Relaxed point defects in MgAgGaTe3 (I-42d)

Each is one defect in a periodic cell, named by the atoms that it adds and removes. Nearby atoms may have rearranged, and its site needn't be the most stable one. Unless it was free, the lattice is the bulk crystal's, which may come from another functional.

One interstitial Te atom (Ag16Ga16Mg16Te49, charge -1, atomic moments summing to 0.6 μB), loosely relaxed in r2SCAN+rVV10:
97
Lattice="-12.7381 0 0 -6.369 -12.7381 0 3.1845 3.1845 18.4404" pbc="T T T"
Mg -15.924 -9.559 0.04
Mg -12.713 -6.327 0.039
Mg -12.758 -0.068 0.041
Mg -9.553 -9.569 0.055
Te -6.4 -3.143 0.388
Te -14.407 -11.391 1.527
Te -4.695 -7.72 1.525
Te -14.464 -4.785 1.541
Te -11.002 -1.596 1.544
Te -7.854 -11.107 1.666
Te -11.236 -8.018 1.664
Te -4.363 -1.162 1.844
Te -8.342 -5.199 1.869
Ag -12.726 -3.2 3.017
Ag -12.848 -9.754 3.086
Ag -6.239 -9.369 3.08
Ga -3.141 -6.333 3.114
Ag -6.281 -3.13 3.113
Ga -9.576 -0.057 3.114
Ga -9.804 -6.623 3.376
Ga -2.894 0.221 3.385
Te -17.441 -11.148 4.577
Te -14.385 -7.977 4.585
Te -4.667 -4.775 4.624
Te -8.044 -1.619 4.61
Te -11.028 -11.1 4.732
Te -8.061 -8.047 4.741
Te -11.235 -4.84 4.722
Te -1.476 -1.567 4.732
Ga -15.915 -9.566 6.028
Ga -9.576 -3.25 6.025
Ga -3.137 -3.15 6.047
Ga -9.547 -9.575 6.235
Ag -6.352 -6.369 6.163
Ag -6.358 -0.043 6.163
Ag -12.838 -6.457 6.313
Ag 0.118 0.078 6.304
Te -14.383 -11.047 7.573
Te -4.702 -8.092 7.585
Te -8.029 -4.692 7.593
Te -10.999 -1.72 7.634
Te -4.675 -1.699 7.615
Te -8.035 -11.095 7.735
Te -11.06 -8.048 7.729
Te -1.72 -4.673 7.665
Mg -12.741 -9.598 9.236
Mg -6.357 -9.541 9.239
Mg -3.21 -6.416 9.225
Mg -12.735 -3.169 9.189
Mg -6.339 -3.217 9.187
Mg -9.503 0 9.202
Mg -9.53 -6.327 9.263
Mg -3.19 -0.055 9.307
Te -14.234 -7.917 10.809
Te -7.839 -7.863 10.839
Te -4.896 -4.902 10.824
Te -11.263 -4.828 10.813
Te -7.831 -1.546 10.78
Te 1.512 1.499 10.78
Te -1.449 -1.547 10.868
Te -4.897 1.486 10.864
Ag -9.533 -9.561 12.225
Ag -15.999 -9.504 12.235
Ag -9.457 -3.268 12.221
Ag -3.191 -3.234 12.225
Ga -12.738 -6.382 12.334
Ga -6.366 -6.378 12.435
Ga -6.405 -0.04 12.393
Ga 0.065 -0.006 12.382
Te -11.111 -7.863 13.767
Te -1.612 -4.908 13.782
Te -4.81 -1.601 13.768
Te -11.007 -1.534 13.751
Te -8.07 1.496 13.755
Te -1.526 1.554 13.757
Te -4.793 -7.907 13.893
Te -7.931 -4.852 13.9
Ag -12.988 -9.349 15.113
Ag -12.472 -3.406 15.121
Ga -3.158 -0.03 15.104
Ga -9.511 -6.431 15.331
Ga -3.217 -6.339 15.338
Ga -9.548 -0.013 15.345
Ag -6.367 -9.59 15.464
Ag -6.343 -3.186 15.481
Te -4.802 1.683 16.309
Te -1.54 -1.732 16.35
Te -8.075 -7.967 16.916
Te -14.475 -7.879 16.875
Te -10.988 -4.894 16.872
Te -4.64 -4.806 16.939
Te -7.988 -1.465 16.902
Te 1.628 1.432 16.905
Mg -3.182 -2.869 18.407
Mg -6.061 0.022 18.392
Mg -0.324 -0.04 18.389
Mg -3.199 2.883 18.389

One interstitial Ag atom (Ag17Ga16Mg16Te48, charge +1), relaxed in r2SCAN+rVV10:
97
Lattice="-12.7381 0 0 -6.369 -12.7381 0 3.1845 3.1845 18.4404" pbc="T T T"
Mg -15.927 -9.554 0.023
Mg -9.556 -9.555 0.018
Mg -12.731 -6.361 0.023
Mg -0.009 -0.013 0.023
Ag -6.379 -3.187 0.161
Te -14.41 -11.263 1.611
Te -8.038 -11.245 1.63
Te -11.071 -7.867 1.631
Te -4.697 -7.843 1.613
Te -8.134 -4.966 1.61
Te -14.42 -4.878 1.61
Te -11.054 -1.49 1.614
Te -4.614 -1.409 1.607
Ag -12.748 -9.568 3.038
Ag -6.353 -9.55 3.036
Ag -12.735 -3.188 3.016
Ag -6.368 -3.191 2.962
Ga -3.187 -6.365 3.179
Ga -9.544 -0.006 3.18
Ga -9.629 -6.445 3.297
Ga -3.118 0.07 3.292
Te -17.457 -11.156 4.609
Te -14.385 -7.959 4.607
Te -7.997 -7.982 4.649
Te -11.119 -4.767 4.641
Te -4.736 -4.764 4.592
Te -7.998 -1.612 4.591
Te -1.621 -1.608 4.637
Te -11.103 -11.127 4.654
Ga -15.919 -9.558 6.047
Ga -9.547 -9.554 6.103
Ga -9.535 -3.192 6.057
Ga -3.203 -3.185 6.058
Ag -12.757 -6.381 6.209
Ag -6.35 -6.356 6.2
Ag -6.386 -0.022 6.196
Ag 0.017 0.001 6.209
Te -8.035 -11.055 7.633
Te -14.412 -11.044 7.605
Te -11.07 -8.061 7.629
Te -4.69 -8.072 7.605
Te -8.041 -4.681 7.619
Te -1.694 -4.676 7.61
Te -11.049 -1.707 7.609
Te -4.703 -1.699 7.618
Mg -12.75 -9.553 9.222
Mg -6.362 -9.549 9.224
Mg -9.559 -6.365 9.236
Mg -3.193 -6.377 9.227
Mg -12.74 -3.192 9.206
Mg -6.376 -3.185 9.226
Mg -9.554 0.002 9.214
Mg -3.19 -0.009 9.229
Te -14.228 -7.879 10.837
Te -7.854 -7.877 10.829
Te -11.263 -4.855 10.835
Te -4.89 -4.864 10.828
Te -7.875 -1.517 10.83
Te -1.482 -1.515 10.823
Te -4.889 1.51 10.825
Te 1.5 1.517 10.828
Ag -9.562 -9.551 12.23
Ag -3.181 -3.193 12.228
Ag -15.908 -9.561 12.26
Ag -9.575 -3.18 12.259
Ga -12.746 -6.365 12.392
Ga -6.375 -6.366 12.391
Ga -6.381 -0.002 12.364
Ga 0.002 0.007 12.363
Te -11.135 -7.903 13.825
Te -4.778 -7.913 13.821
Te -7.968 -4.823 13.823
Te -1.609 -4.832 13.833
Te -4.796 -1.563 13.795
Te -11.163 -1.527 13.834
Te -7.95 1.529 13.838
Te -1.572 1.568 13.803
Ga -3.183 -0.002 15.147
Ga -9.54 -6.368 15.265
Ga -3.203 -6.374 15.264
Ga -9.553 -0.006 15.264
Ag -6.354 -9.547 15.413
Ag -12.833 -9.443 15.356
Ag -12.641 -3.291 15.359
Ag -6.372 -3.192 15.404
Te -4.702 1.532 16.749
Te -8.049 -7.875 16.822
Te -4.692 -4.867 16.823
Te -8.077 -1.53 16.816
Te -1.674 -1.538 16.755
Te 1.71 1.516 16.819
Te -14.474 -7.852 16.872
Te -11.006 -4.891 16.877
Mg -9.547 -9.519 18.423
Mg -3.197 -3.224 18.429
Mg -6.419 -0.011 18.427
Mg 0.043 0.009 18.426

One interstitial Ga atom (Ag16Ga17Mg16Te48, charge +3), relaxed in r2SCAN+rVV10:
97
Lattice="-12.7381 0 0 -6.369 -12.7381 0 3.1845 3.1845 18.4404" pbc="T T T"
Mg -15.928 -9.553 0.02
Mg -9.556 -9.559 0.024
Mg -12.741 -6.378 0.031
Mg 0.003 0.005 0.027
Ga -6.371 -3.19 0.213
Te -8.138 -4.955 1.494
Te -4.608 -1.414 1.491
Te -8.078 -11.282 1.636
Te -14.414 -11.232 1.641
Te -4.698 -7.876 1.644
Te -11.028 -7.834 1.635
Te -14.407 -4.907 1.643
Te -11.077 -1.462 1.648
Ag -6.369 -3.187 2.83
Ag -6.371 -9.591 3.045
Ag -12.731 -9.533 3.047
Ag -12.739 -3.191 3.02
Ga -3.207 -6.37 3.206
Ga -9.534 -0.001 3.205
Ga -9.653 -6.484 3.389
Ga -3.084 0.103 3.39
Te -7.96 -1.637 4.55
Te -17.456 -11.168 4.622
Te -14.387 -7.945 4.615
Te -11.097 -4.741 4.644
Te -4.775 -4.734 4.552
Te -1.636 -1.638 4.649
Te -11.113 -11.109 4.669
Te -7.971 -7.993 4.661
Ga -15.918 -9.557 6.056
Ga -9.536 -9.55 6.138
Ga -9.493 -3.188 6.077
Ga -3.24 -3.191 6.084
Ag -12.741 -6.371 6.205
Ag -6.341 -6.332 6.195
Ag -6.391 -0.035 6.186
Ag 0.007 -0.013 6.206
Te -14.409 -11.053 7.595
Te -8.013 -11.056 7.637
Te -11.073 -8.055 7.632
Te -4.689 -8.06 7.592
Te -8.031 -4.69 7.631
Te -1.699 -4.68 7.593
Te -11.041 -1.71 7.591
Te -4.722 -1.693 7.627
Mg -12.761 -9.55 9.221
Mg -6.335 -9.545 9.232
Mg -3.189 -6.379 9.229
Mg -12.733 -3.204 9.19
Mg -6.392 -3.175 9.248
Mg -9.558 0.006 9.21
Mg -3.185 -0.006 9.219
Mg -9.564 -6.365 9.253
Te -7.852 -7.886 10.825
Te -11.271 -4.854 10.849
Te -4.885 -4.855 10.823
Te -1.48 -1.522 10.805
Te -4.885 1.511 10.811
Te -14.23 -7.879 10.852
Te -7.909 -1.522 10.858
Te 1.527 1.526 10.855
Ag -9.575 -9.542 12.212
Ag -3.165 -3.196 12.209
Ag -15.858 -9.585 12.295
Ag -9.633 -3.157 12.289
Ga -6.372 -0.005 12.332
Ga -0.01 0.007 12.33
Ga -12.75 -6.367 12.401
Ga -6.373 -6.364 12.366
Te -11.124 -7.91 13.844
Te -4.773 -7.919 13.79
Te -7.978 -4.816 13.789
Te -4.804 -1.589 13.781
Te -1.573 1.585 13.788
Te -1.624 -4.825 13.85
Te -11.221 -1.512 13.872
Te -7.894 1.511 13.879
Ga -3.189 -0.005 15.049
Ga -3.206 -6.403 15.245
Ga -9.539 -6.338 15.245
Ga -9.557 -0.005 15.251
Ag -6.353 -9.529 15.377
Ag -12.812 -9.445 15.371
Ag -12.66 -3.298 15.369
Ag -6.381 -3.216 15.374
Te -8.024 -7.841 16.783
Te -4.719 -4.903 16.788
Te -8.113 -1.576 16.776
Te 1.744 1.569 16.778
Te -14.467 -7.851 16.878
Te -11.012 -4.891 16.883
Te -1.731 -1.456 16.868
Te -4.646 1.448 16.871
Mg -9.55 -9.37 18.408
Mg -3.196 -3.37 18.413
Mg -6.598 -0.015 18.418
Mg 0.218 0.016 18.415

Te in place of one Ag atom (Ag15Ga16Mg16Te49, charge +3), relaxed in r2SCAN+rVV10:
96
Lattice="-12.7381 0 0 -6.369 -12.7381 0 3.1845 3.1845 18.4404" pbc="T T T"
Te -14.429 -11.238 1.61
Te -8.017 -11.218 1.57
Te -11.079 -7.872 1.564
Te -4.682 -7.87 1.629
Te -14.436 -4.877 1.62
Te -8.033 -4.872 1.567
Te -11.099 -1.524 1.567
Te -4.685 -1.496 1.617
Ag -12.738 -9.538 2.993
Ag -6.427 -9.496 3.01
Ag -12.693 -3.252 3.003
Ag -6.372 -3.206 2.995
Ga -9.554 -6.376 3.055
Ga -9.51 -0.118 3.051
Ga -3.227 0.111 3.065
Ga -3.186 -6.37 3.176
Te -17.365 -11.038 4.5
Te -1.739 -1.707 4.495
Te -11.129 -11.147 4.59
Te -14.37 -7.971 4.604
Te -8.02 -7.894 4.588
Te -11.087 -4.845 4.582
Te -4.735 -4.768 4.605
Te -7.981 -1.59 4.59
Ga -9.645 -9.448 5.91
Ga -9.448 -3.311 5.905
Ga -15.857 -9.466 6.165
Ag -12.726 -6.399 6.196
Ag -6.365 -6.352 6.194
Ga -3.242 -3.27 6.159
Ag -6.365 -0.002 6.201
Te 0.043 -0.012 6.233
Te -14.408 -11.065 7.619
Te -11.064 -8.09 7.628
Te -4.709 -8.029 7.633
Te -14.387 -4.71 7.625
Te -8.041 -4.668 7.629
Te -4.703 -1.687 7.619
Te -8.204 -10.876 7.681
Te -10.892 -1.865 7.68
Mg -9.559 -6.374 9.249
Mg -12.754 -9.568 9.263
Mg -6.325 -9.5 9.304
Mg -3.184 -6.361 9.298
Mg -12.794 -3.231 9.311
Mg -6.362 -3.174 9.263
Mg -3.244 -0.044 9.316
Mg -9.499 0.055 9.341
Te -14.218 -7.882 10.846
Te -7.873 -7.872 10.85
Te -11.241 -4.869 10.844
Te -4.895 -4.853 10.849
Te -1.478 -1.488 10.841
Te 1.466 1.503 10.85
Te -7.84 -1.514 10.866
Te -4.891 1.521 10.861
Ag -15.923 -9.554 12.255
Ag -9.555 -9.55 12.28
Ag -9.554 -3.19 12.268
Ag -3.184 -3.179 12.25
Ga -12.743 -6.369 12.42
Ga -6.378 -6.364 12.419
Ga -6.363 0.007 12.444
Ga -0.008 0.005 12.452
Te -11.153 -7.911 13.841
Te -4.784 -7.918 13.827
Te -7.966 -4.825 13.845
Te -1.59 -4.813 13.827
Te -11.148 -1.553 13.837
Te -4.768 -1.549 13.842
Te -7.962 1.554 13.844
Te -1.596 1.552 13.851
Ga -3.186 -6.367 15.24
Ga -9.56 -6.371 15.265
Ga -9.555 -0.002 15.255
Ga -3.181 -0.006 15.269
Ag -12.729 -9.557 15.425
Ag -6.366 -9.544 15.424
Ag -12.737 -3.186 15.422
Ag -6.366 -3.183 15.411
Te -14.437 -7.871 16.807
Te -8.078 -7.885 16.827
Te -11.042 -4.859 16.83
Te -4.661 -4.855 16.806
Te -8.079 -1.521 16.808
Te -1.695 -1.515 16.832
Te -4.66 1.51 16.831
Te 1.696 1.505 16.816
Mg -9.555 -9.552 18.424
Mg -15.924 -9.548 18.374
Mg -12.748 -6.366 18.39
Mg -6.375 -6.353 18.369
Mg -9.57 -3.169 18.414
Mg -3.173 -3.205 18.414
Mg -6.369 -0.017 18.37
Mg 0 0.005 18.395

Te in place of one Ag atom (Ag15Ga16Mg16Te49, charge +1), loosely relaxed in r2SCAN+rVV10:
96
Lattice="-12.7381 0 0 -6.369 -12.7381 0 3.1845 3.1845 18.4404" pbc="T T T"
Te -14.445 -11.26 1.599
Te -8.064 -11.303 1.609
Te -11.075 -7.873 1.552
Te -4.7 -7.908 1.634
Te -14.417 -4.861 1.614
Te -8.06 -4.895 1.565
Te -11.129 -1.548 1.616
Te -4.722 -1.507 1.565
Ag -6.467 -9.558 3.004
Ag -12.759 -9.539 2.974
Ag -6.376 -3.215 2.975
Ga -9.586 -6.372 3.099
Ga -3.191 -6.361 3.144
Ag -12.902 -3.093 3.135
Ga -9.513 -0.132 3.081
Ga -3.214 -0.072 3.157
Te -11.15 -11.166 4.535
Te -17.289 -11 4.535
Te -11.106 -4.755 4.536
Te -14.305 -7.881 4.574
Te -8.063 -7.943 4.585
Te -4.784 -4.83 4.568
Te -7.962 -1.601 4.6
Te -1.734 -1.52 4.745
Ga -9.686 -9.503 5.928
Ga -9.422 -3.336 5.928
Ga -3.262 -3.217 5.985
Ga -15.761 -9.421 6.102
Ag -6.346 -6.45 6.171
Ag -12.709 -6.277 6.191
Ag -6.329 0.002 6.197
Te 0.666 0.459 6.773
Te -14.358 -11.034 7.604
Te -4.664 -8.072 7.623
Te -11.116 -8.049 7.584
Te -8.002 -4.766 7.599
Te -1.728 -4.666 7.581
Te -4.763 -1.766 7.604
Te -8.246 -10.885 7.684
Te -10.745 -1.948 7.786
Mg -6.346 -9.557 9.228
Mg -9.575 -6.405 9.225
Mg -12.809 -3.232 9.224
Mg -3.271 -0.081 9.215
Mg -12.72 -9.552 9.253
Mg -3.194 -6.344 9.254
Mg -6.432 -3.195 9.252
Mg -9.531 0.117 9.281
Te -14.231 -7.877 10.83
Te -7.845 -7.877 10.823
Te -11.263 -4.865 10.818
Te -4.905 -4.842 10.842
Te -7.865 -1.473 10.847
Te -1.485 -1.492 10.8
Te -4.869 1.501 10.842
Te 1.46 1.531 10.885
Ag -9.535 -9.548 12.247
Ag -9.565 -3.181 12.232
Ag -3.173 -3.177 12.232
Ag -15.914 -9.541 12.277
Ga -12.745 -6.372 12.397
Ga -6.384 -6.362 12.4
Ga -6.356 -0.005 12.413
Ga -0.022 -0.005 12.421
Te -11.142 -7.912 13.819
Te -4.8 -7.91 13.833
Te -7.977 -4.819 13.824
Te -1.6 -4.83 13.821
Te -11.164 -1.556 13.829
Te -4.766 -1.557 13.835
Te -7.957 1.537 13.834
Te -1.604 1.538 13.849
Ga -9.559 -6.367 15.259
Ga -3.197 -6.374 15.251
Ga -9.562 -0.008 15.251
Ga -3.191 -0.014 15.276
Ag -12.726 -9.552 15.399
Ag -6.372 -9.562 15.425
Ag -12.748 -3.2 15.416
Ag -6.361 -3.201 15.407
Te -14.447 -7.894 16.803
Te -8.079 -7.882 16.821
Te -11.052 -4.869 16.832
Te -4.67 -4.873 16.828
Te -8.082 -1.531 16.802
Te -1.706 -1.532 16.832
Te -4.687 1.501 16.827
Te 1.701 1.5 16.822
Mg -15.924 -9.556 18.416
Mg -9.569 -9.555 18.411
Mg -12.766 -6.382 18.397
Mg -6.356 -6.401 18.42
Mg -9.58 -3.173 18.423
Mg -3.177 -3.22 18.439
Mg -6.397 -0.016 18.403
Mg -0.006 -0.008 18.411

Te in place of one Mg atom (Ag16Ga16Mg15Te49, charge +2), relaxed in r2SCAN+rVV10:
96
Lattice="-12.7381 0 0 -6.369 -12.7381 0 3.1845 3.1845 18.4404" pbc="T T T"
Mg -15.906 -9.519 0.037
Mg -3.205 -3.218 0.039
Te -12.732 -0.003 0.007
Mg -6.368 0.001 0.005
Te -14.423 -11.254 1.602
Te -11.055 -7.868 1.614
Te -4.697 -7.837 1.602
Te -14.412 -4.912 1.594
Te -8.042 -4.875 1.612
Te -4.685 -1.483 1.604
Te -8.119 -11.129 1.808
Te -10.993 -1.613 1.807
Ag -12.754 -9.547 3.023
Ag -6.349 -3.194 3.026
Ag -6.302 -9.481 3.114
Ag -12.814 -3.267 3.104
Ga -9.547 -6.372 3.168
Ga -3.182 -6.373 3.191
Ga -3.247 -0.079 3.274
Ga -9.488 0.078 3.273
Te -11.107 -11.128 4.613
Te -14.376 -7.962 4.61
Te -8.017 -7.948 4.632
Te -11.082 -4.787 4.619
Te -4.725 -4.782 4.61
Te -7.991 -1.606 4.612
Te -17.461 -11.136 4.662
Te -1.639 -1.606 4.661
Ga -9.547 -9.557 6.071
Ga -15.903 -9.532 6.085
Ga -9.547 -3.189 6.066
Ga -3.193 -3.217 6.083
Ag -12.741 -6.372 6.195
Ag -6.357 -6.365 6.204
Ag -6.363 0.001 6.202
Ag 0.004 -0.004 6.228
Te -14.403 -11.045 7.614
Te -8.045 -11.046 7.618
Te -11.067 -8.067 7.602
Te -4.697 -8.063 7.62
Te -14.407 -4.687 7.623
Te -8.044 -4.682 7.609
Te -11.058 -1.707 7.615
Te -4.699 -1.704 7.608
Mg -12.729 -9.557 9.217
Mg -6.378 -9.545 9.219
Mg -9.569 -6.365 9.216
Mg -3.191 -6.371 9.23
Mg -12.743 -3.183 9.221
Mg -6.377 -3.184 9.213
Mg -9.552 -0.001 9.219
Mg -3.184 -0.014 9.219
Te -14.223 -7.885 10.822
Te -7.875 -7.875 10.82
Te -11.25 -4.845 10.833
Te -4.886 -4.848 10.824
Te -7.858 -1.513 10.825
Te -1.492 -1.518 10.837
Te -4.864 1.513 10.821
Te 1.484 1.516 10.816
Ag -15.923 -9.557 12.223
Ag -9.551 -9.555 12.246
Ag -9.55 -3.182 12.248
Ag -3.193 -3.188 12.249
Ga -6.339 -0.015 12.35
Ga -12.741 -6.367 12.356
Ga -6.4 -6.346 12.35
Ga 0 0.009 12.359
Te -11.141 -7.895 13.81
Te -4.796 -7.902 13.772
Te -7.957 -4.816 13.834
Te -1.572 -4.817 13.82
Te -11.163 -1.545 13.817
Te -4.781 -1.546 13.834
Te -7.938 1.538 13.779
Te -1.595 1.533 13.82
Ga -9.555 -6.354 15.25
Ga -3.27 -6.302 15.163
Ga -9.468 -0.065 15.166
Ag -12.661 -9.616 15.336
Ag -6.435 -9.477 15.339
Ga -3.186 -0.01 15.254
Ag -12.731 -3.181 15.42
Ag -6.368 -3.178 15.42
Te -14.321 -7.809 16.625
Te 1.582 1.442 16.627
Te -8.09 -7.87 16.836
Te -11.051 -4.868 16.821
Te -4.659 -4.853 16.837
Te -8.08 -1.514 16.842
Te -1.686 -1.501 16.818
Te -4.652 1.506 16.839
Mg -6.398 -6.338 18.391
Mg -9.554 -3.22 18.438
Mg -3.175 -3.156 18.436
Mg -6.336 -0.034 18.395

Te in place of one Mg atom (Ag16Ga16Mg15Te49, charge +1, atomic moments summing to 0.6 μB), loosely relaxed in r2SCAN+rVV10:
96
Lattice="-12.7381 0 0 -6.369 -12.7381 0 3.1845 3.1845 18.4404" pbc="T T T"
Mg -12.731 -12.726 0.005
Te -18.691 -12.204 0.428
Te -14.473 -11.285 1.581
Te -11.093 -7.872 1.62
Te -4.72 -7.874 1.594
Te -14.458 -4.913 1.565
Te -8.062 -4.891 1.594
Te -4.708 -1.525 1.586
Te -8.294 -11.057 1.831
Te -11.003 -1.697 1.802
Ag -12.787 -9.598 3.006
Ag -6.38 -3.214 3.02
Ag -6.345 -9.513 3.112
Ag -12.868 -3.311 3.115
Ga -9.559 -6.386 3.161
Ga -3.2 -6.393 3.162
Ga -9.501 -0.032 3.247
Ga -3.303 -0.089 3.253
Te -17.457 -11.174 4.621
Te -11.153 -11.149 4.639
Te -14.386 -7.976 4.59
Te -11.088 -4.799 4.618
Te -4.732 -4.794 4.595
Te -1.663 -1.594 4.644
Te -8.023 -7.928 4.65
Te -7.957 -1.618 4.654
Ga -15.918 -9.558 6.048
Ga -9.568 -9.558 6.049
Ga -9.546 -3.198 6.058
Ga -3.197 -3.221 6.058
Ag -12.755 -6.39 6.183
Ag -6.349 -6.354 6.218
Ag 0 -0.004 6.212
Ag -6.366 -0.007 6.263
Te -14.43 -11.042 7.626
Te -8.06 -11.047 7.6
Te -11.086 -8.082 7.604
Te -4.699 -8.084 7.606
Te -14.415 -4.694 7.609
Te -8.052 -4.685 7.62
Te -11.066 -1.714 7.605
Te -4.688 -1.727 7.624
Mg -12.739 -9.568 9.228
Mg -6.385 -9.56 9.206
Mg -9.586 -6.375 9.211
Mg -3.197 -6.383 9.216
Mg -12.754 -3.185 9.211
Mg -6.381 -3.194 9.223
Mg -9.568 -0.012 9.222
Mg -3.192 -0.005 9.218
Te -14.23 -7.884 10.82
Te -7.877 -7.883 10.801
Te -4.886 -4.864 10.82
Te -11.253 -4.838 10.823
Te -7.859 -1.515 10.824
Te -1.487 -1.501 10.822
Te -4.872 1.507 10.836
Te 1.474 1.511 10.815
Ag -15.94 -9.548 12.227
Ag -3.201 -3.168 12.22
Ag -9.522 -9.577 12.25
Ga -6.402 -6.365 12.35
Ag -9.563 -3.17 12.258
Ga -12.748 -6.356 12.352
Ga -6.362 -0.013 12.376
Ga 0.001 0.005 12.382
Te -11.131 -7.89 13.776
Te -4.821 -7.918 13.789
Te -7.958 -4.821 13.817
Te -1.58 -4.789 13.79
Te -11.159 -1.53 13.838
Te -4.774 -1.545 13.83
Te -7.981 1.52 13.782
Te -1.564 1.545 13.852
Ga -3.251 -6.313 15.13
Ga -9.555 -6.364 15.238
Ag -12.625 -9.68 15.263
Ga -9.564 0.015 15.264
Ga -3.165 -0.019 15.258
Ag -6.321 -9.593 15.448
Ag -12.725 -3.192 15.416
Ag -6.354 -3.202 15.409
Te -14.247 -7.781 16.512
Te -8.082 -7.904 16.787
Te -11.011 -4.853 16.821
Te -4.638 -4.865 16.826
Te -8.075 -1.525 16.797
Te -1.657 -1.491 16.829
Te -4.637 1.498 16.835
Te 1.827 1.612 16.86
Mg -6.451 -6.313 18.343
Mg -12.734 -6.338 18.41
Mg -9.539 -3.18 18.437
Mg -3.165 -3.153 18.429
Mg -6.351 -0.047 18.36
Mg 0.069 0.061 18.385

Ag in place of one Te atom (Ag17Ga16Mg16Te47, charge -1), relaxed in r2SCAN+rVV10:
96
Lattice="-12.7381 0 0 -6.369 -12.7381 0 3.1845 3.1845 18.4404" pbc="T T T"
Mg -12.71 -6.418 0.028
Mg -12.82 -12.683 0.1
Mg -15.843 -9.664 0.069
Mg -9.499 -9.599 0.059
Mg -6.288 -6.47 0.058
Te -11.043 -1.741 1.384
Te -7.996 -4.952 1.594
Te -14.436 -4.925 1.569
Te -4.679 -1.471 1.582
Te -7.942 -11.315 1.661
Te -11.061 -7.924 1.661
Te -4.615 -7.948 1.686
Te -14.555 -11.389 1.762
Ag -12.875 -9.575 3.04
Ag -6.478 -9.434 3.019
Ag -12.72 -3.249 2.955
Ag -6.342 -3.201 3.002
Ga -9.555 -6.37 3.177
Ga -3.107 -6.393 3.231
Ga -3.195 -0.003 3.185
Ga -10.036 -0.159 3.286
Te -8.032 -1.604 4.495
Te -1.635 -1.646 4.54
Ag -17.509 -11.13 4.594
Te -11.109 -11.15 4.613
Te -11.073 -4.765 4.619
Te -4.71 -4.785 4.599
Te -14.392 -7.939 4.714
Te -8.008 -7.898 4.691
Ga -16.367 -9.412 5.932
Ga -9.562 -9.555 6.038
Ga -9.463 -3.161 5.987
Ga -3.181 -3.189 6.043
Ag -12.699 -6.357 6.216
Ag -0.063 -0.105 6.175
Ag -6.511 0.013 6.183
Ag -6.334 -6.31 6.274
Te -7.933 -10.99 7.545
Te -14.531 -10.902 7.48
Te -10.97 -1.61 7.531
Te -11.05 -8.091 7.642
Te -14.356 -4.605 7.626
Te -4.696 -1.64 7.557
Te -8.057 -4.631 7.651
Te -4.657 -7.831 7.829
Mg -12.815 -9.597 9.152
Mg -6.327 -9.455 9.226
Mg -9.549 -6.366 9.226
Mg -12.649 -3.082 9.16
Mg -6.344 -3.132 9.201
Mg -3.137 0.048 9.15
Mg -9.459 0.103 9.155
Mg -3.105 -6.202 9.363
Te -14.194 -7.876 10.849
Te -11.255 -4.834 10.807
Te -7.864 -1.488 10.818
Te -1.478 -1.491 10.789
Te -4.879 1.52 10.78
Te 1.496 1.522 10.794
Te -7.887 -7.883 10.867
Te -4.908 -4.763 10.906
Ag -15.919 -9.56 12.244
Ag -9.543 -3.191 12.243
Ag -9.585 -9.577 12.274
Ag -3.122 -3.147 12.287
Ga -12.707 -6.366 12.395
Ga -6.38 -6.362 12.395
Ga -6.345 0.002 12.365
Ga 0.012 0.014 12.35
Te -4.776 -7.907 13.823
Te -7.967 -4.84 13.844
Te -1.565 -4.837 13.849
Te -11.159 -1.547 13.802
Te -4.754 -1.519 13.837
Te -7.944 1.532 13.825
Te -1.574 1.536 13.817
Te -11.134 -7.903 13.862
Ga -9.558 -0.019 15.242
Ga -9.539 -6.372 15.318
Ga -3.169 -6.388 15.276
Ga -3.156 0.009 15.276
Ag -12.736 -9.563 15.432
Ag -6.389 -9.523 15.407
Ag -12.716 -3.181 15.433
Ag -6.309 -3.229 15.381
Te -8.094 -1.608 16.75
Te -4.631 1.516 16.832
Te 1.671 1.493 16.78
Te -14.435 -7.894 16.856
Te -8.068 -7.894 16.892
Te -11.052 -4.884 16.866
Te -4.65 -4.884 16.854
Te -1.705 -1.537 16.851
Mg -6.289 -0.168 18.293
Mg 0.003 -0.005 18.43
Mg -9.517 3.076 18.42
